Relaxed structures from a DFT study of Hf(NMe2)4 adsorbed on bare Ge(100), with buckled dimers (p(2×2))

They can include metastable forms and reference structures, such as a clean host or a free molecule. Learned potentials proposed many of the starting structures, and made any amorphous part.

A slab (C8Ge56H40HfN4), relaxed in r2SCAN+rVV10 with the first 32 atoms held:
109
Lattice="11.3135 0 0 0 11.3135 0 0 0 34" pbc="T T F"
H 3.683 0.842 5.007
H 9.322 0.855 5
H 4.815 1.974 5.007
H 10.459 1.992 5
H 0.855 3.665 5
H 6.498 3.683 5.007
H 1.992 4.802 5
H 7.63 4.815 5.007
H 3.665 6.511 5
H 9.34 6.498 5.007
H 4.802 7.649 5
H 10.472 7.63 5.007
H 0.842 9.34 5.007
H 6.511 9.322 5
H 1.974 10.472 5.007
H 7.649 10.459 5
Ge 2.828 0 5.938
Ge 8.485 0 5.938
Ge 0 2.828 5.938
Ge 5.657 2.828 5.938
Ge 2.828 5.657 5.938
Ge 8.485 5.657 5.938
Ge 0 8.485 5.938
Ge 5.657 8.485 5.938
Ge 1.414 1.414 7.353
Ge 7.071 1.414 7.353
Ge 4.243 4.243 7.353
Ge 9.899 4.243 7.353
Ge 1.414 7.071 7.353
Ge 7.071 7.071 7.353
Ge 4.243 9.899 7.353
Ge 9.899 9.899 7.353
Ge 0.001 0.006 8.761
Ge 8.536 2.792 8.758
Ge 2.777 2.865 8.757
Ge -0.001 5.65 8.761
Ge 5.646 5.686 8.754
Ge 2.87 8.456 8.765
Ge 8.443 8.514 8.765
Ge 5.668 11.285 8.754
Ge 4.208 1.405 10.053
Ge 7.105 4.252 10.054
Ge 9.871 7.078 10.105
Ge 1.443 9.892 10.106
Ge 9.931 1.39 10.255
Ge 1.382 4.267 10.255
Ge 4.268 7.079 10.266
Ge 7.045 9.892 10.266
Ge 5.656 2.829 11.332
Ge 8.46 5.672 11.507
Ge 0 8.485 11.466
Ge 2.854 11.299 11.508
Ge 0 2.828 11.739
Ge 2.824 5.671 11.682
Ge 8.49 11.3 11.682
Ge 5.657 8.486 11.782
Ge 7.037 1.565 12.87
Ge 4.275 4.092 12.871
Ge 1.433 7.208 13.05
Ge 9.881 9.762 13.05
Ge 1.586 1.456 13.089
Ge 9.729 4.202 13.088
Ge 7.215 7.063 13.12
Ge 4.1 9.909 13.121
Ge 10.607 6.344 13.868
Ge 0.707 10.627 13.868
Ge 5.1 0.676 14.069
Ge 6.214 4.983 14.066
Ge 3.373 2.471 14.502
Ge 7.94 3.187 14.498
Ge 8.954 8.058 14.663
Ge 2.36 8.914 14.662
H 7.766 0.34 15.489
H 3.547 5.31 15.494
H 4.44 6.831 15.676
H 6.869 10.137 15.683
N 5.719 0.584 15.985
N 5.597 5.077 15.984
C 4.322 5.814 16.072
C 6.991 11.155 16.073
H 6.672 6.867 16.378
H 4.636 10.112 16.382
Hf 5.668 2.831 16.583
H 3.73 0.298 16.667
H 7.587 5.373 16.662
C 6.605 5.84 16.753
C 4.709 11.14 16.757
H 8.624 1.803 16.991
H 2.711 3.846 17.003
H 3.997 5.889 17.115
H 7.32 11.085 17.115
H 6.325 5.876 17.81
H 4.991 11.103 17.813
C 8.476 2.367 17.907
H 2.132 2.478 17.945
H 9.214 3.182 17.912
C 2.869 3.294 17.925
N 4.223 2.766 18.01
N 7.122 2.897 18
H 8.694 1.715 18.765
H 2.657 3.955 18.777
C 7 3.638 19.245
H 3.621 1.216 19.3
C 4.356 2.031 19.258
H 7.733 4.456 19.276
H 5.35 1.599 19.36
H 6.005 4.069 19.354
H 4.168 2.679 20.127
H 7.196 2.995 20.115

A slab (C8Ge56H40HfN4), relaxed in r2SCAN+rVV10 with the first 32 atoms held:
109
Lattice="11.3135 0 0 0 11.3135 0 0 0 34" pbc="T T F"
H 3.683 0.842 5.007
H 9.322 0.855 5
H 4.815 1.974 5.007
H 10.459 1.992 5
H 0.855 3.665 5
H 6.498 3.683 5.007
H 1.992 4.802 5
H 7.63 4.815 5.007
H 3.665 6.511 5
H 9.34 6.498 5.007
H 4.802 7.649 5
H 10.472 7.63 5.007
H 0.842 9.34 5.007
H 6.511 9.322 5
H 1.974 10.472 5.007
H 7.649 10.459 5
Ge 2.828 0 5.938
Ge 8.485 0 5.938
Ge 0 2.828 5.938
Ge 5.657 2.828 5.938
Ge 2.828 5.657 5.938
Ge 8.485 5.657 5.938
Ge 0 8.485 5.938
Ge 5.657 8.485 5.938
Ge 1.414 1.414 7.353
Ge 7.071 1.414 7.353
Ge 4.243 4.243 7.353
Ge 9.899 4.243 7.353
Ge 1.414 7.071 7.353
Ge 7.071 7.071 7.353
Ge 4.243 9.899 7.353
Ge 9.899 9.899 7.353
Ge 11.302 0.017 8.76
Ge 8.518 2.8 8.756
Ge 2.785 2.874 8.763
Ge 0.022 5.638 8.761
Ge 5.639 5.67 8.765
Ge 2.87 8.445 8.759
Ge 8.455 8.511 8.757
Ge 5.661 11.3 8.758
Ge 4.218 1.428 10.083
Ge 7.086 4.233 10.088
Ge 9.88 7.065 10.079
Ge 1.426 9.875 10.076
Ge 7.051 9.902 10.243
Ge 9.932 1.431 10.251
Ge 1.415 4.269 10.283
Ge 4.236 7.042 10.275
Ge 0.056 8.416 11.434
Ge 5.64 2.831 11.451
Ge 8.537 5.601 11.465
Ge 2.82 11.302 11.469
Ge 8.46 0.033 11.658
Ge 11.289 2.88 11.739
Ge 5.641 8.487 11.712
Ge 2.81 5.684 11.787
Ge 9.977 9.845 12.906
Ge 1.568 1.489 13.04
Ge 7.11 1.591 13.034
Ge 4.261 4.083 13.039
Ge 7.154 6.965 12.977
Ge 9.839 4.351 13.106
Ge 1.296 7.151 13.126
Ge 4.087 9.876 13.077
Ge 4.972 0.715 13.828
Ge 0.768 10.649 13.824
Ge 6.343 4.929 14.125
Ge 9.199 7.81 14.076
Ge 3.281 2.393 14.626
Ge 8.178 3.223 14.61
Ge 10.932 6.026 14.648
Ge 2.346 8.904 14.627
H 7.727 10.285 14.769
H 4.779 7.309 15.146
H 6.503 9.053 15.057
H 3.786 5.869 15.382
C 7.369 9.552 15.502
C 4.596 6.466 15.817
N 8.435 8.583 15.828
N 5.815 5.651 15.963
H 9.773 10.209 15.991
H 7.057 10.09 16.401
C 9.505 9.3 16.542
H 4.698 3.951 16.575
H 10.397 8.677 16.619
Hf 7.62 6.695 16.652
H 4.263 6.842 16.786
C 5.548 4.553 16.916
H 6.415 3.893 16.983
H 5.411 8.789 17.148
H 8.475 3.568 17.425
H 10.188 3.938 17.546
H 9.166 9.591 17.543
N 8.926 5.608 17.682
H 10.909 6.328 17.85
C 9.196 4.207 17.93
H 5.317 4.964 17.905
C 5.692 8.562 18.176
C 9.93 6.44 18.332
N 6.715 7.526 18.257
H 9.652 7.498 18.301
H 6.033 9.494 18.646
H 4.779 8.248 18.699
H 9.177 4 19.01
H 10.019 6.171 19.393
H 7.67 6.386 19.745
C 6.95 7.196 19.653
H 6.015 6.881 20.137
H 7.323 8.066 20.212

The free adsorbate (C8H24HfN4), relaxed in r2SCAN+rVV10:
37
C8H24HfN4
Hf 0.001 -0.001 -0.004
C -2.847 0.786 1.121
N -1.654 -0.027 1.179
C -1.669 -0.935 2.309
H -3.753 0.171 1.02
H -2.97 1.395 2.03
H -2.804 1.466 0.268
H -1.755 -0.398 3.266
H -0.745 -1.523 2.347
H -2.509 -1.644 2.254
C 0.936 -1.688 -2.297
N 0.024 -1.667 -1.171
C -0.78 -2.865 -1.101
H 0.404 -1.789 -3.255
H 1.518 -0.761 -2.344
H 1.651 -2.522 -2.23
H -1.463 -2.818 -0.251
H -0.158 -3.766 -0.988
H -1.385 -3.004 -2.011
C -0.954 1.68 -2.302
N -0.044 1.663 -1.174
C 0.749 2.869 -1.1
H -1.675 2.508 -2.234
H -1.529 0.748 -2.352
H -0.421 1.788 -3.258
H 1.431 2.827 -0.249
H 1.354 3.016 -2.008
H 0.118 3.763 -0.985
C 1.703 0.941 2.283
N 1.671 0.028 1.158
C 2.861 -0.787 1.087
H 0.78 1.53 2.332
H 1.803 0.409 3.241
H 2.542 1.649 2.212
H 2.807 -1.472 0.238
H 3.768 -0.174 0.971
H 2.996 -1.392 1.997
